Relaxed crystal structures

CdAl2SiSb4 (I-42m), relaxed in r2SCAN+rVV10:
{"group": "I-42m", "cell": {"a": 6.243, "c": 12.107}, "sites": [["Cd", "2a", 0, 0, 0], ["Si", "2b", 0, 0, 0.5], ["Al", "4d", 0, 0.5, 0.25], ["Sb", "8i", 0.2647, 0.2647, 0.1264]]}

ZnAl2GeSb4 (P-42m), relaxed in r2SCAN+rVV10:
{"group": "P-42m", "cell": {"a": 6.124, "c": 6.116}, "sites": [["Zn", "1a", 0, 0, 0], ["Ge", "1d", 0.5, 0.5, 0], ["Al", "2f", 0.5, 0, 0.5], ["Sb", "4n", 0.2448, 0.2448, 0.2471]]}

MgAl2GeSb4 (I-42m), relaxed in r2SCAN+rVV10:
{"group": "I-42m", "cell": {"a": 6.266, "c": 12.251}, "sites": [["Mg", "2a", 0, 0, 0], ["Ge", "2b", 0, 0, 0.5], ["Al", "4d", 0, 0.5, 0.25], ["Sb", "8i", 0.2597, 0.2597, 0.1279]]}

CdGa2Al2SiSb6 (I-42d), relaxed in r2SCAN+rVV10:
{"group": "I-42d", "cell": {"a": 6.184, "c": 36.583}, "sites": [["Cd", "4a", 0, 0, 0], ["Si", "4b", 0, 0, 0.5], ["Ga", "8c", 0, 0, 0.1681], ["Al", "8c", 0, 0, 0.3351], ["Sb", "8d", 0.7649, 0.25, 0.125], ["Sb", "16e", 0.2637, 0.2589, 0.0421]]}

Al4GeSb2Te (I-42m), relaxed in r2SCAN+rVV10:
{"group": "I-42m", "cell": {"a": 6.064, "c": 12.123}, "sites": [["Te", "2a", 0, 0, 0], ["Ge", "2b", 0, 0, 0.5], ["Sb", "4d", 0, 0.5, 0.25], ["Al", "8i", 0.2713, 0.2713, 0.1217]]}

Al4SnSb2Te (P-42m), relaxed in r2SCAN:
{"group": "P-42m", "cell": {"a": 6.193, "c": 6.245}, "sites": [["Te", "1a", 0, 0, 0], ["Sn", "1d", 0.5, 0.5, 0], ["Sb", "2f", 0.5, 0, 0.5], ["Al", "4n", 0.261, 0.261, 0.2526]]}

Ga2Al2GeSb2Te (C2), relaxed in r2SCAN+rVV10:
{"group": "C2", "cell": {"a": 13.56, "b": 6.042, "c": 6.047, "beta": 116.86}, "sites": [["Te", "2a", 0, 0, 0], ["Ge", "2b", 0, 0.4982, 0.5], ["Sb", "4c", 0.2501, 0.4916, 0.2496], ["Ga", "4c", 0.1235, 0.2687, 0.8447], ["Al", "4c", 0.1207, 0.725, 0.3853]]}

Ga2Al2SiSb2Te (C2), relaxed in r2SCAN+rVV10:
{"group": "C2", "cell": {"a": 13.52, "b": 6.027, "c": 6.026, "beta": 116.87}, "sites": [["Te", "2a", 0, 0, 0], ["Si", "2b", 0, 0.4954, 0.5], ["Sb", "4c", 0.25, 0.4921, 0.2495], ["Ga", "4c", 0.1229, 0.2706, 0.8425], ["Al", "4c", 0.1198, 0.7231, 0.3869]]}

Ga2Al2GeSb2Te (P21212), relaxed in r2SCAN+rVV10:
{"group": "P2_12_12", "cell": {"a": 6.05, "b": 12.099, "c": 6.04}, "sites": [["Te", "2a", 0, 0, 0.756], ["Ge", "2b", 0, 0.5, 0.7453], ["Sb", "4c", 0.5036, 0.2499, 0.7494], ["Ga", "4c", 0.2796, 0.1237, 0.0259], ["Al", "4c", 0.7363, 0.1205, 0.4822]]}

Ga2Al2GeSb2Te (P222), relaxed in r2SCAN+rVV10:
{"group": "P222", "cell": {"a": 6.042, "b": 12.093, "c": 12.09}, "sites": [["Te", "1a", 0, 0, 0], ["Te", "1d", 0, 0, 0.5], ["Te", "2t", 0.5, 0.5, 0.2476], ["Ge", "1c", 0, 0.5, 0], ["Ge", "1g", 0, 0.5, 0.5], ["Ge", "2r", 0.5, 0, 0.251], ["Sb", "2o", 0.5, 0.2488, 0], ["Sb", "2p", 0.5, 0.2509, 0.5], ["Sb", "4u", 0.0034, 0.2501, 0.2489], ["Ga", "4u", 0.2738, 0.1208, 0.1358], ["Ga", "4u", 0.2257, 0.6242, 0.1123], ["Al", "4u", 0.7307, 0.1232, 0.3642], ["Al", "4u", 0.769, 0.6198, 0.3841]]}

Ga4Al4GeSiSb4Te2 (P222), relaxed in r2SCAN+rVV10:
{"group": "P222", "cell": {"a": 6.034, "b": 12.074, "c": 12.07}, "sites": [["Te", "1a", 0, 0, 0], ["Te", "1d", 0, 0, 0.5], ["Te", "2t", 0.5, 0.5, 0.2471], ["Si", "1c", 0, 0.5, 0], ["Si", "1g", 0, 0.5, 0.5], ["Ge", "2r", 0.5, 0, 0.2509], ["Sb", "2o", 0.5, 0.2498, 0], ["Sb", "2p", 0.5, 0.2514, 0.5], ["Sb", "4u", 0.0031, 0.2508, 0.2486], ["Ga", "4u", 0.2742, 0.1213, 0.1359], ["Ga", "4u", 0.2233, 0.6228, 0.1109], ["Al", "4u", 0.7305, 0.1236, 0.3639], ["Al", "4u", 0.7701, 0.6191, 0.3845]]}

Ga8Al8GeSi3Sb8Te4 (P222), relaxed in r2SCAN+rVV10:
{"group": "P222", "cell": {"a": 6.027, "b": 12.061, "c": 12.057}, "sites": [["Te", "1a", 0, 0, 0], ["Te", "1d", 0, 0, 0.5], ["Te", "2t", 0.5, 0.5, 0.2467], ["Si", "1c", 0, 0.5, 0], ["Ge", "1g", 0, 0.5, 0.5], ["Si", "2r", 0.5, 0, 0.2496], ["Sb", "2o", 0.5, 0.2491, 0], ["Sb", "2p", 0.5, 0.2502, 0.5], ["Sb", "4u", 0.0031, 0.2499, 0.2483], ["Ga", "4u", 0.2759, 0.1202, 0.1367], ["Ga", "4u", 0.2229, 0.6232, 0.1106], ["Al", "4u", 0.7289, 0.1223, 0.3631], ["Al", "4u", 0.7691, 0.6201, 0.384]]}

Ga2Al2GeSb2Te (P222), relaxed in r2SCAN:
{"group": "P222", "cell": {"a": 6.066, "b": 12.14, "c": 12.137}, "sites": [["Te", "1a", 0, 0, 0], ["Te", "1d", 0, 0, 0.5], ["Te", "2t", 0.5, 0.5, 0.2481], ["Ge", "1c", 0, 0.5, 0], ["Ge", "1g", 0, 0.5, 0.5], ["Ge", "2r", 0.5, 0, 0.2513], ["Sb", "2o", 0.5, 0.2488, 0], ["Sb", "2p", 0.5, 0.251, 0.5], ["Sb", "4u", 0.0034, 0.2501, 0.2492], ["Ga", "4u", 0.274, 0.1209, 0.1361], ["Ga", "4u", 0.2255, 0.6243, 0.1123], ["Al", "4u", 0.7305, 0.1234, 0.3643], ["Al", "4u", 0.7692, 0.6199, 0.3843]]}
